Relaxed structures: Pt3Ni on amorphous SiO2

The learned potential PET-MAD made the oxide and the electrode by melting and quenching. DFT then relaxed the atoms toward forces of 0.1 eV/Å.

A periodic stack of oxide and electrode (Ni22O68Pt65Si34), relaxed in r2SCAN:
189
Lattice="10.5 0 0 0 10.5 0 0 0 25.2304" pbc="T T T"
Si 5.921 5.264 0.281
O 8.31 3.024 0.406
Si 3.151 6.368 0.374
O 4.741 10.144 0.64
O 2.312 5.002 0.707
Si 3.427 0.624 0.778
O 4.662 6.082 0.813
Si 10.137 7.522 0.837
O 7.306 10.299 0.789
O 8.51 7.602 0.861
O 10.481 5.949 0.975
O 2.128 10.209 1.084
O 0.258 3.251 1.201
O 2.661 7.613 1.25
Si 0.909 4.733 1.476
O 7.048 5.327 1.45
Si 9.268 2.735 1.675
Si 1.944 8.866 1.941
O 3.518 1.728 1.979
Si 7.697 6.714 1.951
O 0.368 8.44 1.986
O 9.111 1.157 2.137
Si 7.615 0.448 2.242
O 6.672 1.727 2.532
O 6.498 7.571 2.61
O 8.81 3.704 2.883
O 8.86 6.485 3.042
O 1.034 4.779 3.094
O 4.991 3.582 3.3
Si 3.8 2.414 3.438
O 2.701 9.212 3.358
O 7.283 9.891 3.461
Si 6.104 2.471 3.853
O 2.772 6.711 3.904
Si 6.605 8.471 3.946
O 2.425 2.854 4.185
O 4.841 1.511 4.39
Si 3.417 8.162 4.373
Si 8.77 3.724 4.5
Si 1.223 3.921 4.463
O 5.027 8.456 4.507
Si 8.945 6.694 4.63
O 7.364 2.9 4.811
O 10.298 3.21 4.89
O 0.005 7.112 4.955
O 7.724 7.764 4.955
Si 1.585 6.668 5.093
O 8.613 5.196 5.188
O 1.593 5.099 5.553
O 2.41 8.015 5.755
Pt 2.266 2.798 7.7
Pt 2.304 8.988 7.834
Pt 4.677 10.378 7.782
Pt 4.799 2.542 7.921
Pt 6.993 9.06 7.893
Pt 7.045 1.222 8.022
Pt 4.819 5.119 8.032
Pt 4.771 7.744 8.075
Pt 9.42 2.495 8.236
Pt 9.213 5.373 8.275
Ni 6.957 6.48 8.27
Ni 9.182 10.423 8.284
Pt 1.019 0.703 8.401
Ni 9.045 7.855 8.434
Pt 7.08 3.829 8.553
Pt 0.841 6.895 8.552
Pt 0.925 4.276 9.276
Pt 3.151 6.335 9.64
Pt 3.333 1.259 9.803
Ni 3.382 3.775 9.792
Pt 0.274 9.168 9.884
Ni 5.78 0.004 10.026
Pt 3.562 9.125 10.069
Ni 8.122 1.534 10.265
Pt 8.088 9.375 10.261
Ni 5.755 2.48 10.382
Pt 0.175 1.947 10.61
Pt 8.924 4.057 10.592
Pt 5.528 5.811 10.559
Pt 7.99 6.716 10.559
Ni 0.005 6.092 10.771
Ni 2.084 5.008 11.508
Pt 1.883 7.722 11.464
Pt 5.834 8.371 11.485
Ni 1.798 10.475 11.555
Ni 9.627 0.086 11.811
Ni 6.855 4.052 11.788
Pt 2.235 2.459 12.084
Pt 4.431 3.86 12.149
Pt 6.952 0.347 12.153
Pt 4.465 1.109 12.19
Pt 9.741 8.14 12.219
Ni 8.518 2.357 12.502
Ni 8.97 5.721 12.647
Pt 0.065 3.765 12.745
Pt 3.805 6.412 12.914
Pt 3.726 9.146 12.896
Pt 6.512 6.248 13.047
Ni 6.207 2.456 13.423
Pt 0.868 6.344 13.425
Ni 1.266 9.077 13.543
Pt 7.575 8.712 13.609
Pt 0.086 1.189 13.77
Pt 7.889 4.213 14.242
Pt 2.437 4.318 14.173
Pt 2.651 0.775 14.272
Pt 7.985 0.784 14.505
Ni 5.132 4.551 14.483
Pt 5.344 0.363 14.724
Pt 5.321 8.109 14.762
Pt 9.051 6.801 14.901
Pt 9.757 9.382 14.938
Ni 10.405 4.621 15.037
Ni 3.089 8.98 15.418
Pt 3.44 6.416 15.566
Pt 1.202 2.575 15.822
Pt 3.847 2.674 15.769
Pt 6.714 6.198 15.824
Pt 1.057 7.581 15.751
Pt 6.455 2.676 15.944
Pt 9.101 2.634 15.988
Pt 1.084 0.1 16.535
Pt 8.996 0.254 17.036
Pt 3.687 0.384 16.956
Pt 6.355 0.39 17.137
Pt 2.421 4.474 17.183
Pt 5.066 4.554 17.193
Ni 9.041 6.53 17.441
Pt 7.689 4.441 17.501
Pt 10.309 4.369 17.476
Pt 7.695 8.566 17.597
Pt 5.03 8.713 17.688
Ni 10.252 8.69 17.677
Pt 2.36 8.816 17.95
Pt 0.999 6.563 18.108
Pt 3.713 6.553 18.145
Ni 6.332 6.547 18.168
O 6.688 0.264 19.244
O 8.753 1.845 19.636
O 1.143 2.025 19.786
Si 6.365 8.962 19.767
O 6.089 7.201 19.971
O 3.807 2.658 20.057
Si 7.252 1.461 20.196
O 6.398 2.836 20.165
O 0.817 5.931 20.336
Si 10.132 2.124 20.427
Si 2.423 2.285 20.791
O 4.929 4.984 20.782
Si 5.037 3.369 20.856
O 7.585 8.96 21.012
O 5.305 9.563 21.003
O 9.994 3.646 21.054
Si 5.793 6.272 21.267
Si 0.736 4.617 21.407
O 10.174 0.961 21.528
O 2.013 3.658 21.59
Si 1.055 6.969 21.632
O 2.571 7.468 21.579
O 7.136 0.892 21.728
O 2.71 1.082 21.832
O 7.191 5.689 21.848
O 0.115 8.222 21.968
Si 6.601 9.851 21.987
O 4.902 2.949 22.432
O 5.008 7.19 22.355
O 0.742 5.692 22.644
Si 3.571 7.777 22.82
Si 10.14 0.723 23.103
O 7.324 3.117 23.211
O 8.506 7.416 23.245
O 3.38 9.357 23.209
Si 2.627 0.309 23.251
Si 7.865 5.963 23.293
Si 9.715 8.438 23.314
O 9.157 9.966 23.408
O 1.059 0.159 23.596
O 6.334 9.572 23.585
O 9.777 2.167 23.739
Si 5.831 2.828 23.743
O 8.974 4.854 23.777
Si 8.659 3.286 24.081
O 3.099 6.841 24.061
O 6.624 6.052 24.305
O 5.882 1.411 24.446
O 3.198 1.206 24.497
O 0.11 8.088 24.625
O 5.424 3.843 24.942
Si 6.08 10.419 24.961

A periodic stack of oxide and electrode (Ni22O68Pt65Si34), relaxed in r2SCAN:
189
Lattice="10.5 0 0 0 10.5 0 0 0 27.3449" pbc="T T T"
O 6.988 7.586 -0.002
O 5.395 5.457 0.325
Si 3.65 8.59 0.418
Si 5.258 3.897 0.723
O 9.478 4.011 0.74
O 6.779 3.33 0.795
Si 0.366 4.871 0.888
Si 5.999 6.798 0.996
O 7.243 10.014 1.13
O 1.683 3.969 1.188
O 4.767 7.801 1.285
O 2.903 9.598 1.421
Si 8.236 3.295 1.525
O 8.617 1.742 1.729
O 2.61 1.668 1.935
O 4.302 3.771 2.038
O 0.133 5.873 2.137
Si 2.751 3.255 2.172
Si 8.069 0.318 2.259
O 6.875 6.381 2.297
Si 2.676 0.186 2.572
O 9.319 9.888 2.653
O 7.988 4.032 2.953
O 1.317 10.306 3.332
O 7.106 0.584 3.527
Si 7.514 5.484 3.488
O 3.847 0.199 3.692
O 2.376 3.621 3.701
Si 10.421 6.388 3.651
O 0.254 7.951 3.705
Si 10.478 9.518 3.706
O 8.861 6.172 4.09
O 4.927 7.61 4.279
O 6.313 5.298 4.582
O 1.003 5.675 4.627
O 0.167 1.994 4.753
Si 2.219 4.663 4.921
Si 6.845 0.484 5.118
Si 5.051 6.175 5.084
O 3.654 5.382 5.187
O 9.988 9.979 5.188
Si 3.976 0.463 5.286
O 5.427 1.199 5.494
O 6.667 9.393 5.495
Si 5.32 8.496 5.625
Si 9.734 0.987 5.697
O 8.138 1.187 5.846
O 2.683 1.271 5.821
Si 1.336 2.16 5.934
O 4.104 9.499 6.015
O 1.781 3.694 6.167
O 5.471 7.046 6.468
O 0.224 1.433 6.983
Pt 8.637 5.746 7.397
Ni 6.3 6.346 8.268
Pt 0.36 6.851 8.542
Pt 8.3 7.938 8.64
Ni 10.062 1.451 8.839
Pt 7.403 4.061 8.921
Pt 10.056 4.245 8.885
Pt 4.783 4.391 8.914
Pt 2.218 4.77 8.862
Pt 2.488 8.568 8.912
Pt 10.484 9.413 8.918
Pt 5.834 8.701 9.113
Ni 4.126 6.799 9.267
Pt 8.043 10.388 9.485
Pt 1.817 0.535 9.773
Pt 4.385 0.211 9.854
Pt 3.313 2.688 10.355
Pt 5.955 2.474 10.519
Pt 8.597 2.372 10.593
Ni 8.8 5.829 10.566
Pt 0.707 2.783 10.651
Pt 6.223 5.609 10.725
Pt 0.844 5.711 10.874
Ni 3.457 5.331 11.006
Pt 9.062 8.323 11.143
Ni 10.053 0.301 11.177
Pt 1.284 8.565 11.226
Ni 6.488 8.074 11.315
Pt 3.952 8.401 11.255
Pt 6.478 0.109 11.568
Ni 4.22 1.098 12.164
Ni 9.796 4.325 12.327
Pt 1.661 0.944 12.424
Pt 4.692 3.652 12.699
Pt 7.424 3.665 12.659
Pt 2.004 3.847 12.695
Pt 7.655 6.33 12.822
Pt 4.878 6.42 12.839
Ni 10.159 6.691 12.827
Pt 2.187 6.648 12.919
Pt 8.415 1.161 12.982
Pt 10.44 9.223 13.334
Pt 7.79 9.047 13.356
Ni 2.474 9.262 13.498
Pt 5.024 9.377 13.515
Pt 10.487 2.591 13.865
Pt 5.957 1.586 14.082
Pt 3.304 1.176 14.458
Ni 6.058 4.741 14.542
Ni 3.396 4.928 14.465
Ni 0.597 5.163 14.499
Pt 8.766 4.205 14.974
Pt 6.243 7.398 14.955
Pt 3.609 7.509 15.017
Pt 0.773 0.455 15.118
Pt 9.047 6.983 15.058
Ni 1.049 7.602 15.075
Ni 6.771 10.087 15.363
Ni 9.179 9.486 15.487
Pt 8.727 1.432 15.582
Ni 4.398 3.14 15.65
Pt 1.894 3.171 15.751
Pt 2.872 9.728 16.193
Pt 6.713 2.975 16.313
Ni 4.802 5.652 16.356
Pt 5.03 0.822 16.547
Pt 2.205 5.777 16.571
Pt 7.28 5.644 16.655
Pt 7.653 8.329 16.97
Ni 5.021 8.432 17.015
Pt 10.468 4.359 17.141
Pt 10.469 7.01 17.332
Pt 0.224 9.615 17.441
Pt 0.206 1.74 17.46
Pt 2.755 1.535 17.782
Ni 8.524 0.369 17.925
Pt 3.672 3.906 17.883
Pt 2.333 8.03 18.057
Pt 8.545 2.938 18.283
Pt 4.207 6.377 18.593
Pt 6.308 1.601 18.687
Pt 6.218 4.31 18.721
Pt 4.029 9.981 18.716
Pt 8.781 5.528 18.764
Ni 9.003 8.309 18.909
Pt 6.604 9.57 18.946
Pt 6.623 6.984 19.044
O 10.371 8.041 20.3
O 0.965 2.539 20.784
O 0.469 5.322 20.956
O 1.68 10.319 21.111
Si 10.446 6.777 21.423
Si 0.646 9.073 21.387
Si 0.401 3.829 21.629
Si 1.645 1.367 21.718
O 9.378 3.514 21.991
O 9.852 9.701 22.119
O 9.047 6.619 22.215
O 1.064 7.711 22.243
O 3.016 2.09 22.255
O 3.87 7.388 22.644
O 6.846 3.396 22.665
O 6.668 7.796 22.8
O 0.69 1.214 23.043
O 8.511 1.183 22.981
Si 8.336 2.771 22.951
O 1.297 3.918 22.991
O 3.72 4.758 23.04
Si 2.821 3.408 23.235
Si 9.848 0.334 23.259
Si 7.968 6.995 23.367
Si 5.197 7.914 23.474
Si 3.611 6.201 23.788
O 4.995 9.411 24.032
Si 6.96 4.146 24.143
O 7.357 5.687 24.073
O 8.347 3.331 24.511
O 8.715 7.856 24.5
O 4.93 6.746 24.636
O 3.167 2.905 24.732
O 9.918 10.188 24.719
O 2.35 6.188 24.811
O 5.675 3.802 25.022
O 5.089 1.189 25.27
Si 9.73 8.733 25.39
Si 4.583 2.693 25.478
O 0.64 7.994 25.539
Si 5.272 10.107 25.462
O 6.794 9.805 25.909
Si 1.592 6.827 26.105
O 4.284 9.494 26.582
O 0.697 5.711 26.883
O 9.101 8.993 26.857
O 4.391 3.009 27.038
O 2.635 7.496 27.143
Si 7.523 9.101 27.168

A periodic stack of oxide and electrode (Ni22O68Pt65Si34), relaxed in r2SCAN:
189
Lattice="10.5 0 0 0 10.5 0 0 0 27.9423" pbc="T T T"
O 4.673 2.03 0.127
O 7.752 9.055 0.692
Si 9.147 8.232 0.879
O 2.572 0.893 1.141
Si 6.271 9.507 1.135
Si 5.255 1.92 1.627
O 10.087 9.332 1.551
O 6.077 0.531 1.766
O 9.338 6.889 1.807
O 5.866 3.361 2.173
O 5.941 8.338 2.178
O 0.465 1.028 2.4
O 1.459 6.679 2.442
O 3.602 4.988 2.499
Si 2.072 1.337 2.652
O 3.944 2.208 2.696
Si 10.019 10.327 2.795
Si 10.415 6.29 2.888
O 10.37 4.672 3.038
Si 4.507 3.766 3.054
Si 2.831 6.261 3.213
O 8.547 0.406 3.261
O 1.671 2.782 3.382
O 3.913 7.443 3.413
Si 5.435 7.95 3.626
O 2.614 0.184 3.702
Si 0.303 3.436 4.011
O 0.081 9.539 4.09
O 9.423 2.619 4.309
O 6.369 6.852 4.403
O 10.023 6.857 4.353
O 5.591 9.301 4.518
Si 8.468 1.338 4.612
O 4.754 4.046 4.606
O 2.351 5.897 4.695
O 6.915 1.72 5.01
Si 2.905 0.159 5.295
O 4.056 1.334 5.43
O 0.851 3.878 5.485
Si 10.482 9.959 5.647
O 9.208 0.477 5.806
O 1.408 0.214 5.999
Si 5.586 1.576 5.993
Si 1.756 5.124 5.97
Si 6.702 6.717 6.01
Si 9.896 7.006 5.956
Si 5.263 9.306 6.117
O 3.622 9.376 6.052
Si 4.72 4.315 6.219
O 8.312 6.628 6.299
O 10.18 8.553 6.408
O 5.822 5.461 6.546
O 0.616 6.119 6.646
O 3.172 4.636 6.701
O 6.01 8.02 6.742
O 5.88 0.165 6.787
O 5.373 2.948 6.838
Pt 1.05 1.25 8.731
Pt 3.711 1.52 8.948
Pt 8.826 0.896 8.961
Pt 2.754 9.577 8.993
Pt 0.088 9.354 9.224
Pt 6.2 0.571 9.376
Pt 1.693 7.21 9.406
Pt 4.303 7.42 9.401
Pt 5.904 5.223 9.768
Pt 8.027 9.154 9.935
Pt 7.301 2.843 10.143
Pt 9.661 7.118 10.059
Pt 0.581 5.016 10.183
Pt 3.238 5.165 10.192
Pt 9.972 2.713 10.337
Ni 8.58 4.918 10.499
Pt 2.104 2.851 10.645
Ni 5.666 8.917 10.772
Pt 4.728 2.983 10.887
Pt 3.953 0.121 11.101
Pt 1.193 0.214 11.179
Pt 7.243 7.016 11.21
Ni 2.629 8.325 11.387
Pt 8.905 0.342 11.803
Pt 4.741 6.776 11.948
Pt 6.316 0.984 12.012
Pt 6.565 4.459 12.196
Ni 9.146 8.229 12.313
Ni 8.676 3.004 12.435
Pt 0.84 6.698 12.392
Pt 0.681 4.04 12.652
Ni 6.899 9.2 12.818
Pt 8.969 5.539 12.943
Pt 3.109 1.71 13.012
Pt 3.3 4.5 12.993
Pt 0.755 9.233 13.233
Pt 0.191 1.483 13.287
Pt 3.401 9.519 13.351
Ni 2.968 7.037 13.559
Pt 5.346 2.702 13.999
Ni 5.185 8.101 14.22
Ni 5.5 0.15 14.265
Pt 7.878 1.548 14.318
Pt 5.44 5.576 14.3
Pt 7.498 7.23 14.279
Pt 8.821 9.621 14.426
Ni 7.455 4.055 14.47
Ni 10.105 7.282 14.484
Ni 9.757 3.579 14.655
Ni 1.57 5.478 14.724
Ni 1.966 0.399 14.824
Pt 1.71 2.909 14.943
Ni 10.458 1.331 15.802
Pt 3.826 4.119 15.817
Ni 3.8 1.552 15.851
Pt 3.641 6.8 15.92
Pt 3.753 9.47 15.939
Pt 0.643 9.283 15.987
Pt 6.437 9.235 16.185
Pt 8.581 5.438 16.303
Ni 6.267 6.623 16.438
Pt 6.165 1.398 16.457
Ni 6.208 4.013 16.478
Pt 0.572 6.707 16.642
Pt 8.476 2.751 16.674
Pt 8.768 8.033 16.667
Pt 0.298 4.059 16.903
Pt 8.681 0.113 17.065
Pt 2.46 2.677 17.738
Ni 2.41 8.038 17.827
Pt 2.284 0.07 17.863
Pt 2.469 5.374 17.854
Pt 0.154 1.542 18.285
Ni 4.551 1.399 18.362
Pt 4.59 9.373 18.434
Pt 4.595 3.991 18.509
Pt 4.592 6.721 18.501
Pt 6.884 8.03 18.608
Pt 0.035 9.123 18.618
Pt 6.842 5.377 18.669
Ni 9.04 6.574 18.691
Ni 6.78 0.11 18.787
Pt 6.751 2.685 18.82
Pt 9.015 4.028 19.054
Pt 0.831 6.713 19.405
Pt 0.978 4.04 19.549
Pt 8.702 1.537 19.928
O 7.345 0.037 20.645
Si 0.058 9.445 20.823
O 10.472 0.6 21.195
O 6.71 8.085 21.344
O 1.459 9.087 21.576
O 9.247 8.897 21.67
Si 7.688 9.367 21.7
O 2.436 6.664 21.923
O 4.983 6.071 21.955
O 4.131 8.598 21.982
Si 5.431 7.62 22.219
O 0.75 2.81 22.314
Si 2.567 8.244 22.327
O 3.007 4.182 22.486
Si 0.223 1.309 22.621
Si 3.549 5.693 22.624
O 7.312 9.807 23.23
Si 1.642 3.772 23.266
O 1.205 0.471 23.658
O 9.466 1.188 23.694
O 0.805 5.092 23.72
O 5.869 7.736 23.782
O 2.345 8.332 23.939
O 3.662 6.099 24.208
Si 6.652 8.982 24.456
O 2.012 2.984 24.625
Si 10.489 0.445 24.785
Si 2.907 7.281 25.045
O 9.762 6.695 25.091
Si 0.491 5.64 25.228
O 10.138 9.464 25.305
O 5.587 9.875 25.294
O 7.777 8.405 25.464
O 1.715 6.522 25.835
Si 9.332 8.117 25.769
O 0.257 1.512 25.988
Si 1.173 2.869 26.01
O 0.331 4.276 26.146
O 3.784 8.116 26.112
Si 4.489 9.54 26.441
O 3.396 0.241 26.61
O 2.265 2.649 27.173
O 9.61 7.865 27.335
Si 3.191 1.434 27.7
O 5.254 9.399 27.849
